Relaxed point defects in K2GeMgTe4 (I-42m)

Each is one defect in a periodic cell, named by the atoms that it adds and removes. Nearby atoms may have rearranged, and its site needn't be the most stable one. Unless it was free, the lattice is the bulk crystal's, which may come from another functional.

One Te vacancy (Ge6K12Mg6Te23, charge +2), relaxed in r2SCAN+rVV10:
47
Lattice="-8.544 8.544 0 8.544 8.544 0 4.272 4.272 -10.6993" pbc="T T T"
K 4.243 8.589 -10.69
K 0.052 12.786 -10.682
Ge 4.253 12.795 -10.65
Mg 0.034 8.579 -10.636
Te 2.773 19.858 -9.178
Te 5.715 14.253 -9.059
Te 2.826 11.363 -8.981
Te 7.087 9.976 -8.842
Te 1.435 15.626 -8.841
Te 1.491 7.101 -8.718
Te -1.447 10.03 -8.716
Ge 0.015 17.1 -7.25
Ge 0.026 8.569 -7.101
K 4.307 8.614 -7.059
K 0.08 12.842 -7.056
Mg 4.286 12.82 -7.074
K 8.352 12.881 -7.15
K 4.336 16.884 -7.148
Mg -4.956 12.115 -6.654
Te 1.554 18.639 -5.712
Te 7.189 7.187 -5.488
Te 1.483 10.019 -5.5
Te -1.409 7.138 -5.446
Te 2.852 5.769 -5.207
Te -2.763 11.382 -5.199
Te 5.749 11.381 -5.107
Te 2.845 14.283 -5.113
Mg 0.164 17.225 -3.694
K 0.057 4.405 -3.586
K -4.133 8.598 -3.582
K 4.211 8.567 -3.554
Ge -4.234 12.846 -3.579
Mg 0.044 8.586 -3.518
K 0.029 12.75 -3.55
Ge 4.282 12.823 -3.501
Te 2.839 2.842 -1.972
Te -2.773 14.309 -2.006
Te -2.8 5.741 -1.918
Te 2.847 11.388 -1.853
Te 7.112 10.033 -1.746
Te 1.503 15.641 -1.725
Te 1.446 7.096 -1.575
Te -1.443 9.988 -1.574
Ge -0.336 16.748 -0.419
Mg -4.229 12.856 -0.078
K 4.207 8.616 -0.008
K 0.079 12.749 -0.003

One Te vacancy (Ge6K12Mg6Te23, charge +1, atomic moments summing to 0.5 μB), relaxed in r2SCAN+rVV10:
47
Lattice="-8.544 8.544 0 8.544 8.544 0 4.272 4.272 -10.6993" pbc="T T T"
Mg 0.042 8.592 -10.683
Ge 4.263 12.802 -10.686
Te 2.826 19.907 -9.177
Te 5.734 14.266 -9.105
Te 2.823 11.366 -9.029
Te 7.089 9.967 -8.826
Te 1.427 15.63 -8.827
Te 1.472 7.104 -8.745
Te -1.44 10.018 -8.74
K 8.394 12.857 -7.173
K 4.313 16.924 -7.174
Ge 0.008 17.093 -7.21
Ge 0.022 8.564 -7.118
K 4.29 8.58 -7.081
K 0.048 12.832 -7.078
Mg 4.29 12.823 -7.129
Mg -5.04 12.036 -6.623
Te 1.504 18.583 -5.61
Te -1.422 7.12 -5.477
Te 7.153 7.152 -5.497
Te 1.474 10.016 -5.508
Te 2.824 5.742 -5.178
Te -2.793 11.358 -5.173
Te 5.726 11.372 -5.18
Te 2.835 14.262 -5.187
K 0.011 4.311 -3.581
K -4.227 8.554 -3.579
K 4.253 8.578 -3.559
Ge -4.24 12.842 -3.552
K 0.038 12.784 -3.559
Ge 4.279 12.82 -3.558
Mg 0.07 17.144 -3.572
Mg 0.024 8.565 -3.547
Te -2.798 5.743 -1.973
Te -2.763 14.315 -2.007
Te 2.832 2.836 -1.95
Te 2.851 11.392 -1.889
Te 7.128 10.021 -1.664
Te 1.494 15.655 -1.67
Te 1.45 7.096 -1.609
Te -1.442 9.99 -1.606
Ge -8.484 8.584 -0.051
Mg -4.216 12.868 -0.075
K -0.023 4.301 -0.022
K -4.244 8.519 -0.017
K 4.282 8.593 -0.026
K 0.057 12.819 -0.025

One Mg vacancy (Ge6K12Mg5Te24, charge -2), loosely relaxed in r2SCAN+rVV10:
47
Lattice="-8.544 8.544 0 8.544 8.544 0 4.272 4.272 -10.6993" pbc="T T T"
Ge -4.282 12.803 -10.617
Mg 0.048 17.134 -10.617
Te -2.751 14.332 -9.252
Te 11.333 11.337 -9.12
Te 5.751 14.279 -9.121
Te 2.823 11.353 -9.044
Te 1.442 7.104 -8.892
Te -1.445 9.986 -8.896
Te 7.081 9.98 -8.639
Te 1.436 15.624 -8.638
Ge -0.014 8.536 -7.253
Mg 4.298 12.836 -7.2
K 4.247 8.188 -7.122
K -0.344 12.796 -7.125
K 8.829 12.855 -7.121
K 4.302 17.36 -7.13
Ge 8.512 8.511 -7.02
Te 1.452 10.001 -5.654
Te -1.454 7.102 -5.59
Te 1.442 18.523 -5.444
Te 7.081 7.085 -5.348
Te 5.716 11.369 -5.261
Te 2.824 14.253 -5.265
Te 2.747 5.771 -4.978
Te -2.79 11.299 -5.008
Mg 0 8.574 -3.673
K 4.305 8.57 -3.554
K 0.009 12.831 -3.554
Ge 4.258 12.802 -3.638
K 0.008 4.176 -3.539
K -4.354 8.557 -3.542
Ge -4.28 12.804 -3.542
Mg 0.012 17.097 -3.47
Te -2.808 5.736 -2.059
Te 2.817 11.366 -1.972
Te -2.815 14.269 -1.898
Te 2.854 2.857 -1.802
Te 1.438 7.108 -1.745
Te -1.429 9.977 -1.704
Te 7.081 9.992 -1.586
Te 1.446 15.619 -1.589
Mg 4.295 12.839 -0.103
K 0.037 4.338 -0.015
Ge 0.002 8.523 -0.036
K 4.247 8.475 -0.01
K -4.208 8.56 -0.013
K -0.056 12.79 -0.002

One Mg vacancy (Ge6K12Mg5Te24, charge -1, atomic moments summing to 0.6 μB), relaxed in r2SCAN+rVV10:
47
Lattice="-8.544 8.544 0 8.544 8.544 0 4.272 4.272 -10.6993" pbc="T T T"
Mg 0.032 17.113 -10.605
Te 5.744 5.748 -9.268
Te 2.833 11.368 -9.06
Te 5.739 14.276 -9.123
Te 2.908 19.989 -9.041
Te 1.443 7.101 -8.846
Te -1.448 9.98 -8.849
Te 7.087 9.988 -8.668
Te 1.429 15.615 -8.66
Ge -0.012 8.534 -7.217
Mg 4.297 12.837 -7.187
K 4.246 8.307 -7.128
Ge 8.52 8.524 -7.05
K -0.257 12.799 -7.132
K 8.739 12.868 -7.108
K 4.321 17.246 -7.114
Te -1.442 7.097 -5.553
Te 1.446 10.017 -5.633
Te 1.461 18.541 -5.493
Te 7.073 7.079 -5.42
Te 5.713 11.363 -5.245
Te 2.817 14.253 -5.246
Te 2.785 5.736 -4.969
Te -2.833 11.325 -5
Mg 0.016 8.573 -3.65
K 4.287 8.566 -3.553
K 0.008 12.821 -3.561
Ge 4.254 12.799 -3.628
K 0.011 4.196 -3.546
K -4.336 8.557 -3.544
Ge -4.297 12.789 -3.486
Mg 0.011 17.096 -3.546
Te -2.811 5.732 -2.054
Te 2.821 11.37 -1.957
Te -2.804 14.264 -1.851
Te 1.44 7.092 -1.733
Te -1.452 9.969 -1.706
Te 7.07 9.993 -1.654
Te -5.729 11.356 -1.738
Te 1.446 15.606 -1.654
Ge 8.535 8.534 -0.055
Mg 4.299 12.84 -0.079
K -0.011 4.345 -0.025
K -4.205 8.522 -0.019
Ge 0.004 8.532 -0.045
K 4.25 8.504 -0.001
K -0.032 12.788 0.001

One Ge vacancy (Ge5K12Mg6Te24, charge -4), relaxed in r2SCAN+rVV10:
47
Lattice="-8.544 8.544 0 8.544 8.544 0 4.272 4.272 -10.6993" pbc="T T T"
K 4.298 8.397 -10.68
K 8.715 12.8 -10.694
K -0.157 12.87 -10.683
K 4.222 17.239 -10.696
Mg 8.603 8.609 -10.533
Te 5.741 14.287 -9.226
Te 2.801 11.367 -9.148
Te 5.894 5.911 -8.908
Te 1.429 7.119 -8.884
Te -1.475 10.013 -8.917
Te 11.177 11.184 -8.898
Te 7.079 9.991 -8.616
Te 1.45 15.618 -8.624
Mg -4.275 12.809 -7.477
Ge -0.041 8.557 -7.251
Mg 4.296 12.833 -7.265
K 4.322 8.397 -7.099
K 8.691 12.747 -7.102
K -0.151 12.877 -7.112
K 4.199 17.234 -7.107
Ge -0.025 17.057 -6.922
Te -1.469 7.099 -5.553
Te 1.444 10.007 -5.608
Te 5.717 11.387 -5.367
Te 2.858 14.252 -5.364
Te 2.839 5.692 -5.205
Te -2.85 11.383 -5.194
Te -1.422 15.652 -5.198
Te 1.393 18.463 -5.238
Mg 0.015 8.544 -3.664
Ge 4.272 12.802 -3.673
K 4.367 8.617 -3.556
K 0.083 12.893 -3.562
K -0.029 4.142 -3.549
Ge 4.258 4.265 -3.54
K -4.383 8.499 -3.542
Mg 0.006 17.065 -3.062
Te -2.768 5.75 -2.083
Te 2.804 11.333 -2.009
Te 5.722 5.725 -1.908
Te 2.856 2.867 -1.777
Te 1.457 7.094 -1.706
Te -1.449 9.994 -1.723
Te 6.897 10.202 -1.701
Te 1.677 15.404 -1.684
Mg 4.277 12.855 -0.172
Ge -0.016 8.534 -0.09

One Ge vacancy (Ge5K12Mg6Te24, charge -2, atomic moments summing to 1.1 μB), relaxed in r2SCAN+rVV10:
47
Lattice="-8.544 8.544 0 8.544 8.544 0 4.272 4.272 -10.6993" pbc="T T T"
K 4.28 8.417 -10.695
Mg 8.583 8.581 -10.667
Te 5.74 14.288 -9.174
Te 2.809 11.36 -9.089
Te 5.749 5.76 -8.959
Te 2.76 19.846 -8.903
Te 1.45 7.095 -8.786
Te -1.454 9.996 -8.794
Te 7.096 9.989 -8.741
Te 1.44 15.635 -8.738
Ge -0.013 8.539 -7.173
Mg -4.274 12.812 -7.207
Mg 4.297 12.834 -7.209
K 4.304 8.472 -7.136
Ge 8.525 8.527 -7.082
K 8.597 12.791 -7.127
K -0.071 12.851 -7.139
K 4.247 17.144 -7.13
Te 1.456 10.002 -5.564
Te -1.456 7.105 -5.501
Te 7.099 7.103 -5.418
Te 1.412 18.494 -5.44
Te 5.711 11.387 -5.263
Te 2.847 14.252 -5.273
Te 2.822 5.71 -5.159
Te -2.829 11.37 -5.155
K -0.016 4.199 -3.557
K -4.341 8.534 -3.561
Mg 0.017 8.557 -3.595
K 4.304 8.584 -3.564
Ge 4.266 12.811 -3.601
K 0.043 12.851 -3.569
Ge 4.26 4.263 -3.537
Mg -0.01 17.076 -3.371
Te -2.81 5.742 -2.001
Te 5.738 5.739 -1.962
Te 2.829 2.836 -1.859
Te 2.825 11.371 -1.926
Te -1.445 10 -1.655
Te 7 10.094 -1.734
Te 1.551 15.526 -1.736
Te 1.456 7.101 -1.645
Mg -4.245 4.296 -0.043
Ge -0.017 8.534 -0.032
K 4.425 8.53 0
K -4.408 8.558 -0.001
K -0.019 12.969 -0.002

One Ge vacancy (Ge5K12Mg6Te24, charge -3, atomic moments summing to 0.6 μB), relaxed in r2SCAN+rVV10:
47
Lattice="-8.544 8.544 0 8.544 8.544 0 4.272 4.272 -10.6993" pbc="T T T"
K 4.28 8.386 -10.696
K -0.106 12.85 -10.697
K 8.661 12.793 -10.695
Mg 8.589 8.597 -10.604
Te 5.734 14.3 -9.213
Te 2.817 11.36 -9.129
Te 1.432 7.11 -8.861
Te -1.456 10.013 -8.869
Te 11.204 11.264 -8.873
Te -2.707 14.345 -8.91
Te 7.077 9.969 -8.672
Te 1.451 15.646 -8.68
Mg 4.256 4.257 -7.288
Ge -0.026 8.548 -7.227
Mg 4.302 12.837 -7.247
K 4.289 8.431 -7.122
K -0.082 12.849 -7.123
K 8.619 12.79 -7.106
K 4.236 17.197 -7.118
Ge -0.014 17.068 -6.996
Te 1.45 10.003 -5.594
Te -1.461 7.104 -5.536
Te 5.713 11.384 -5.34
Te 2.858 14.256 -5.344
Te -1.424 15.651 -5.312
Te 1.395 18.471 -5.322
Te 2.826 5.709 -5.163
Te -2.827 11.384 -5.165
Ge 4.272 12.809 -3.656
K -4.363 8.493 -3.551
Mg 0.017 8.548 -3.641
K 4.339 8.619 -3.562
K 0.082 12.902 -3.561
K -0.042 4.128 -3.546
Ge 4.264 4.266 -3.533
Mg 0.001 17.062 -3.144
Te -2.766 5.74 -2.066
Te 2.805 11.362 -1.988
Te 5.726 5.739 -1.933
Te 2.85 2.848 -1.824
Te 1.451 7.088 -1.685
Te -1.444 10.001 -1.699
Te 6.9 10.127 -1.687
Te 1.659 15.474 -1.676
Ge -0.013 8.537 -0.073
Mg 4.284 12.86 -0.138
K -0.033 12.989 -0.001

One Ge vacancy (Ge5K12Mg6Te24, charge -1, atomic moments summing to 0.6 μB), loosely relaxed in r2SCAN+rVV10:
47
Lattice="-8.544 8.544 0 8.544 8.544 0 4.272 4.272 -10.6993" pbc="T T T"
K 8.63 12.809 -10.679
K 4.257 17.162 -10.687
Te 5.723 14.266 -9.191
Te 5.73 5.766 -9.103
Te 2.8 11.351 -9.095
Te 1.442 7.107 -8.789
Te -1.453 9.995 -8.811
Te 7.07 9.989 -8.816
Te 1.436 15.608 -8.815
Te 2.639 19.725 -8.431
Mg 4.408 4.408 -7.169
K 4.334 8.456 -7.162
Ge 8.519 8.521 -7.223
Ge -0.017 8.551 -7.162
Mg 4.273 12.807 -7.209
K -0.103 12.88 -7.166
K 8.372 12.98 -7.153
K 4.436 16.915 -7.161
Te 1.646 18.725 -6.047
Te 1.485 10.033 -5.601
Te -1.413 7.137 -5.411
Te 7.239 7.249 -5.345
Te 5.717 11.389 -5.27
Te 2.846 14.261 -5.295
Te 2.852 5.75 -5.18
Te -2.792 11.399 -5.174
K -0.017 4.179 -3.568
Ge 4.284 4.288 -3.582
K -4.376 8.521 -3.568
Mg 0.086 8.626 -3.588
K 4.258 8.642 -3.591
K 0.104 12.8 -3.594
Ge 4.271 12.827 -3.612
Mg -0.493 16.566 -2.675
Te -2.789 5.755 -2.031
Te -2.761 14.325 -1.973
Te 2.843 2.852 -1.928
Te 2.835 11.369 -1.943
Te 1.46 7.098 -1.651
Te -1.446 10.006 -1.661
Te 6.914 10.182 -1.596
Te 1.653 15.391 -1.615
Mg -4.241 4.309 -0.064
K -0.011 4.216 -0.007
Mg 4.282 4.283 -0.016
K -4.362 8.54 -0.015
Ge -0.037 8.515 -0.047

One interstitial K atom (Ge6K13Mg6Te24, charge +1), loosely relaxed in r2SCAN+rVV10:
49
Lattice="-8.544 8.544 0 8.544 8.544 0 4.272 4.272 -10.6993" pbc="T T T"
K 4.35 8.645 -10.667
Mg 8.502 8.63 -10.679
K 8.437 12.701 -10.686
Ge 4.259 12.855 -10.692
Ge 12.682 12.887 -10.661
Te -0.674 9.461 -9.487
Te 5.729 14.308 -9.09
Te 5.663 5.769 -9.049
Te 2.831 11.414 -9.05
Te 11.244 11.384 -9.011
Te 1.387 15.684 -8.803
Te 7.034 10.027 -8.734
Te 1.74 6.742 -8.576
K -2.727 11.137 -8.147
Ge 0.126 8.377 -7.27
Mg 3.717 4.79 -7.122
Ge 8.485 8.557 -7.142
K 4.266 8.665 -7.092
Mg 4.293 12.844 -7.141
K 8.37 12.814 -7.074
K 0.19 12.937 -7.119
K 4.092 16.827 -7.068
Te -1.499 7.166 -5.563
Te 1.379 9.993 -5.637
Te 9.966 10.02 -5.556
Te 7.058 7.106 -5.491
Te 5.705 11.354 -5.218
Te 2.779 14.245 -5.159
Te -3.097 11.611 -5.09
Te 2.592 5.912 -4.915
K -4.315 8.646 -3.556
Mg -0.015 8.575 -3.615
K 4.274 8.587 -3.574
Mg 8.508 8.587 -3.608
K -0.092 12.795 -3.575
Ge 4.248 12.785 -3.599
K -0.06 4.224 -3.549
Ge 4.086 4.423 -3.395
Te -2.796 5.752 -2.102
Te 2.821 11.291 -2.016
Te 5.699 5.8 -1.896
Te 2.734 2.859 -1.809
Te 1.392 7.142 -1.643
Te -1.458 10.018 -1.645
Te 7.001 10.064 -1.633
Te 1.344 15.741 -1.579
Mg 5.03 12.045 -0.412
K -4.226 8.564 -0.051
K 0.065 12.778 -0.062

One interstitial K atom (Ge6K13Mg6Te24, charge +2, atomic moments summing to 0.6 μB), relaxed in r2SCAN+rVV10:
49
Lattice="-8.544 8.544 0 8.544 8.544 0 4.272 4.272 -10.6993" pbc="T T T"
Mg 8.447 8.675 -10.687
K 4.419 8.581 -10.642
K 8.414 12.694 -10.64
Ge 12.697 12.818 -10.618
Te 0.045 9.85 -9.613
Te 2.891 11.425 -9.082
Te 5.624 14.338 -9.083
Te 11.244 11.331 -8.982
Te -2.85 14.162 -8.986
Te 1.283 15.679 -8.792
Te 6.978 10.043 -8.705
Te 1.723 6.689 -8.566
K -2.646 10.683 -8.282
Ge 0.235 8.462 -7.295
Mg 3.85 4.582 -7.057
K 4.278 8.565 -7.062
Ge 8.412 8.56 -7.109
K 0.101 12.925 -7.091
K 8.337 12.823 -7.045
Mg 4.238 12.904 -7.041
K 3.887 16.813 -7.012
Te -1.55 7.295 -5.7
Te 1.479 10.032 -5.6
Te 9.894 10.028 -5.527
Te 7.018 7.099 -5.445
Te 5.641 11.397 -5.149
Te -3.049 11.539 -5.14
Te 2.702 14.26 -5.094
Te 2.622 5.875 -4.985
Mg -0.027 8.579 -3.699
K -0.045 4.212 -3.558
K -4.368 8.653 -3.578
K -0.096 12.793 -3.567
Mg -0.013 17.062 -3.576
Ge 4.114 4.404 -3.457
K 4.188 8.642 -3.521
Ge 4.209 12.847 -3.524
Te -2.731 5.858 -2.17
Te 2.731 2.881 -1.858
Te 5.668 5.813 -1.925
Te -1.495 10.028 -1.758
Te 2.837 11.434 -1.801
Te 1.377 7.16 -1.701
Te 7.042 10.016 -1.612
Te 1.348 15.669 -1.53
Mg 5.212 11.959 -0.425
Ge -0.035 8.641 -0.111
K -4.282 8.817 -0.11
K -0.243 12.761 -0.1

One interstitial Mg atom (Ge6K12Mg7Te24, charge +2), relaxed in r2SCAN+rVV10:
49
Lattice="-8.544 8.544 0 8.544 8.544 0 4.272 4.272 -10.6993" pbc="T T T"
Ge 4.265 4.322 -10.668
K 4.351 8.597 -10.691
K 8.583 12.792 -10.691
K -0.011 12.95 -10.696
K 4.19 17.189 -10.692
Mg 8.572 8.631 -10.599
Ge 4.275 12.881 -10.645
Te 5.842 14.446 -9.262
Te 2.729 11.337 -9.217
Te 5.722 5.777 -9.079
Te 11.38 11.445 -9.009
Te 1.464 7.165 -8.87
Te -1.438 10.064 -8.867
Te 7.09 10.055 -8.644
Te 1.455 15.692 -8.649
Ge -0.01 8.591 -7.304
K 4.261 17.4 -7.151
Mg 4.294 4.348 -7.068
K 4.315 8.341 -7.144
K -0.255 12.916 -7.146
K 8.797 12.868 -7.148
Ge 8.534 8.59 -7.037
Mg 3.171 11.767 -6.59
Mg 5.375 13.974 -6.611
Te -1.377 7.225 -5.472
Te 1.372 9.97 -5.51
Te 7.103 7.162 -5.371
Te 9.996 10.053 -5.444
Te 5.693 11.447 -5.356
Te 2.849 14.289 -5.357
Te 2.827 5.777 -5.113
Te -2.824 11.426 -5.109
Ge 4.266 12.866 -3.575
K 0.054 4.249 -3.527
Ge 4.264 4.324 -3.482
K 4.324 8.589 -3.524
Mg 8.564 8.622 -3.477
K -4.351 8.658 -3.527
K -0.02 12.916 -3.525
Mg 0.01 8.609 -3.398
Te -2.791 5.814 -2.089
Te 2.82 11.427 -1.978
Te 5.726 5.786 -1.9
Te 2.837 2.9 -1.82
Te 1.463 7.155 -1.558
Te -1.449 10.063 -1.564
Te 7.085 10.066 -1.562
Te 1.463 15.684 -1.565
Mg -4.228 4.375 -0.109

One interstitial Mg atom (Ge6K12Mg7Te24, charge +1, atomic moments summing to 0.6 μB), relaxed in r2SCAN+rVV10:
49
Lattice="-8.544 8.544 0 8.544 8.544 0 4.272 4.272 -10.6993" pbc="T T T"
Mg 8.564 8.622 -10.64
Ge 4.279 12.885 -10.599
Te 5.846 14.458 -9.192
Te 5.724 5.784 -9.105
Te 2.732 11.344 -9.137
Te 11.373 11.434 -9.041
Te 1.489 7.136 -8.857
Te -1.449 10.074 -8.855
Te 7.088 10.06 -8.704
Te 1.446 15.689 -8.695
Ge 0 8.586 -7.27
K 4.315 8.376 -7.163
K -0.226 12.912 -7.164
K 8.771 12.862 -7.168
K 4.26 17.37 -7.17
Mg 4.287 4.348 -7.11
Ge 8.534 8.601 -7.079
Mg 3.179 11.782 -6.504
Mg 5.362 13.961 -6.547
Te 10.004 10.063 -5.475
Te -1.399 7.201 -5.416
Te 7.098 7.156 -5.412
Te 1.397 9.988 -5.445
Te 5.718 11.428 -5.323
Te 2.827 14.323 -5.325
Te 2.824 5.783 -5.16
Te -2.828 11.43 -5.152
K 0.044 4.283 -3.539
Ge 4.26 4.329 -3.517
K -4.314 8.648 -3.539
K 4.305 8.588 -3.535
Mg 8.566 8.619 -3.521
K -0.018 12.894 -3.538
Ge 4.27 12.876 -3.514
Mg 0.007 8.598 -3.374
Te -2.775 5.831 -1.997
Te 2.827 2.89 -1.858
Te 5.729 5.788 -1.925
Te 2.797 11.407 -1.923
Te 7.084 10.068 -1.623
Te 1.467 15.689 -1.615
Te 1.473 7.15 -1.533
Te -1.448 10.069 -1.543
Mg -4.236 4.352 -0.064
Ge -0.009 0.052 -0.009
K 0.037 4.325 -0.001
K -4.281 8.637 -0.004
K 4.312 8.559 -0.004
K -0.047 12.917 -0.005

One interstitial Ge atom (Ge7K12Mg6Te24, charge +4), loosely relaxed in r2SCAN+rVV10:
49
Lattice="-8.544 8.544 0 8.544 8.544 0 4.272 4.272 -10.6993" pbc="T T T"
K 4.217 8.55 -10.697
Te 2.793 11.346 -9.05
Te 5.708 14.212 -9.134
Te -2.763 13.937 -9.047
Te 7.094 9.914 -8.902
Te 1.411 15.535 -8.903
Te 2.868 19.759 -8.92
Te -1.449 9.877 -8.763
Te 1.338 7.166 -8.672
Ge -3.29 11.537 -7.907
Ge 0.033 17.048 -7.321
K 4.196 16.677 -7.152
K 4.22 8.839 -7.147
K 0.256 12.82 -7.14
Mg 4.293 12.787 -7.135
K 8.388 12.783 -7.139
Ge -0.048 8.482 -6.898
Mg 5.178 5.553 -6.235
Te 1.485 18.497 -5.689
Te 7.182 7.189 -5.467
Te -1.521 7.049 -5.372
Te 1.394 10.017 -5.447
Te 2.655 5.749 -5.261
Te -2.865 11.402 -5.287
Te 5.716 11.313 -5.155
Te 2.796 14.201 -5.149
K -0.049 4.26 -3.586
K -4.287 8.493 -3.597
K 4.158 8.557 -3.556
Mg 8.651 8.708 -3.554
Ge 4.233 12.74 -3.563
Ge 3.959 4.314 -3.544
Mg -0.007 8.519 -3.481
K 0.038 12.761 -3.55
Te -2.879 14.189 -2.135
Te -2.819 5.691 -2.009
Te -5.839 11.236 -1.994
Te 2.773 11.308 -1.915
Te 1.4 15.568 -1.683
Te 1.418 7.035 -1.604
Te -1.508 9.974 -1.627
Te 7.003 9.958 -1.586
Mg 4.457 12.611 -0.206
K -4.194 8.391 -0.079
Mg -4.277 12.719 -0.126
K -0.03 12.704 -0.061
Ge -0.153 16.913 -0.145
Ge -0.049 8.494 -0.012
K 4.187 8.495 -0.017

One interstitial Ge atom (Ge7K12Mg6Te24, charge +2), relaxed in r2SCAN+rVV10:
49
Lattice="-8.544 8.544 0 8.544 8.544 0 4.272 4.272 -10.6993" pbc="T T T"
Ge 4.238 12.741 -10.692
K 8.583 12.77 -10.684
K 4.308 17.089 -10.602
Te 5.896 5.909 -9.287
Te 5.723 14.118 -9.054
Te 1.266 15.696 -9.12
Te 2.766 11.33 -9.04
Te 3.091 20.053 -8.886
Te 7.083 10.099 -8.795
Te 1.413 7.14 -8.696
Te -1.356 10.168 -8.721
Ge 8.538 8.543 -7.293
Mg 4.441 4.906 -7.171
K 4.291 8.66 -7.15
Ge -3.675 10.177 -7.219
K 0.174 12.991 -7.175
Ge -0.014 8.578 -7.053
Mg 4.324 12.55 -7.053
K 8.503 12.836 -7.083
K 3.732 15.982 -7.106
Te 1.551 18.477 -5.681
Te 7.136 7.144 -5.568
Te -1.568 7.193 -5.503
Te 1.421 10.057 -5.501
Te 2.693 5.864 -5.266
Te -2.699 11.783 -5.287
Te 5.817 11.238 -5.083
Te 2.773 13.908 -4.972
K -4.248 8.585 -3.678
K -0.036 4.318 -3.576
Ge 4.099 4.421 -3.625
K 4.206 8.549 -3.569
Mg -0.007 8.556 -3.555
Mg 8.58 8.586 -3.632
Ge 4.335 12.596 -3.415
K 0.038 12.73 -3.39
Te 2.756 2.84 -2.083
Te 5.703 5.778 -2.097
Te -2.824 5.692 -1.949
Te 2.85 11.228 -1.751
Te 1.417 7.065 -1.651
Te 1.489 15.63 -1.7
Te 7.109 9.939 -1.602
Te -1.447 9.983 -1.589
Mg 4.078 4.441 -0.189
K -4.24 8.531 -0.113
Ge -8.373 8.605 -0.065
Mg -4.211 4.228 -0.014
K -0.078 4.312 -0.032

One interstitial Ge atom (Ge7K12Mg6Te24, charge +3, atomic moments summing to 0.6 μB), relaxed in r2SCAN+rVV10:
49
Lattice="-8.544 8.544 0 8.544 8.544 0 4.272 4.272 -10.6993" pbc="T T T"
Ge 4.23 12.767 -10.693
Te -2.784 14.045 -9.117
Te 5.719 14.211 -9.115
Te 2.731 19.726 -9.118
Te 2.8 11.333 -9.043
Te 7.096 9.918 -8.881
Te 1.411 15.547 -8.889
Te 1.393 7.118 -8.662
Te -1.429 9.849 -8.749
Ge -3.399 11.55 -7.94
Ge 0.023 17.044 -7.287
K 4.225 8.815 -7.135
K 0.24 12.806 -7.141
Mg 4.296 12.779 -7.127
K 8.431 12.771 -7.149
K 4.199 16.726 -7.149
Ge -0.031 8.462 -6.938
Mg 5.179 5.475 -6.318
Te 1.475 18.496 -5.665
Te 7.163 7.162 -5.47
Te -1.508 7.044 -5.375
Te 1.386 10 -5.441
Te 2.697 5.744 -5.264
Te 5.722 11.316 -5.157
Te -2.818 11.399 -5.214
Te 2.806 14.196 -5.163
K -0.037 4.267 -3.588
Ge 4.042 4.29 -3.559
K -4.301 8.499 -3.589
K 4.177 8.531 -3.557
Mg 8.639 8.702 -3.552
Ge 4.244 12.745 -3.561
Mg -0.018 8.516 -3.481
K 0.032 12.79 -3.539
Te -2.874 14.2 -2.065
Te 2.711 2.715 -1.99
Te -2.826 5.692 -1.994
Te 2.789 11.317 -1.91
Te 1.397 15.604 -1.674
Te 1.413 7.038 -1.594
Te -1.505 9.96 -1.601
Te 7 9.985 -1.628
K -4.228 8.393 -0.068
Ge 8.379 8.417 -0.125
Mg 4.425 12.638 -0.137
Mg -4.29 12.723 -0.111
K -0.005 12.698 -0.058
K -0.045 4.259 -0.007
K 4.186 8.514 -0.031

One interstitial Ge atom (Ge7K12Mg6Te24, charge +1, atomic moments summing to 0.6 μB), relaxed in r2SCAN+rVV10:
49
Lattice="-8.544 8.544 0 8.544 8.544 0 4.272 4.272 -10.6993" pbc="T T T"
K 8.612 12.757 -10.682
K 4.269 17.105 -10.622
Te 5.851 5.886 -9.22
Te 5.729 14.149 -9.065
Te 2.769 11.349 -9.048
Te 1.264 15.668 -9.044
Te 3.078 20.023 -8.905
Te 7.092 10.081 -8.804
Te -1.31 10.165 -8.828
Te 1.428 7.113 -8.729
Ge 8.528 8.552 -7.253
Ge -3.574 10.169 -7.299
K 4.286 8.628 -7.15
K 0.125 12.954 -7.168
Mg 4.377 4.846 -7.131
Ge -0.008 8.567 -7.079
Mg 4.313 12.595 -7.068
K 8.52 12.845 -7.087
K 3.769 16.016 -7.076
Te 1.542 18.494 -5.657
Te 7.121 7.136 -5.54
Te -1.567 7.179 -5.498
Te 1.423 10.049 -5.501
Te -2.669 11.705 -5.341
Te 2.673 5.89 -5.237
Te 5.8 11.27 -5.109
Te 2.749 13.936 -4.987
K -4.256 8.618 -3.687
K -0.021 4.317 -3.58
Ge 4.124 4.408 -3.581
Mg -0.001 8.549 -3.569
K 4.24 8.541 -3.562
Mg 8.584 8.587 -3.626
Ge 4.315 12.618 -3.434
K 0.004 12.751 -3.411
Te 2.727 2.816 -2.011
Te -2.844 5.711 -1.956
Te 5.747 5.799 -1.994
Te 2.833 11.234 -1.782
Te 1.427 7.068 -1.651
Te 1.48 15.647 -1.676
Te -1.443 9.995 -1.618
Te 7.107 9.971 -1.627
Mg 4.115 4.401 -0.173
Ge -8.411 8.625 -0.059
K -4.252 8.57 -0.123
K -0.06 4.308 -0.033
Ge -0.027 8.486 -0.007
Mg 4.336 12.741 -0.026
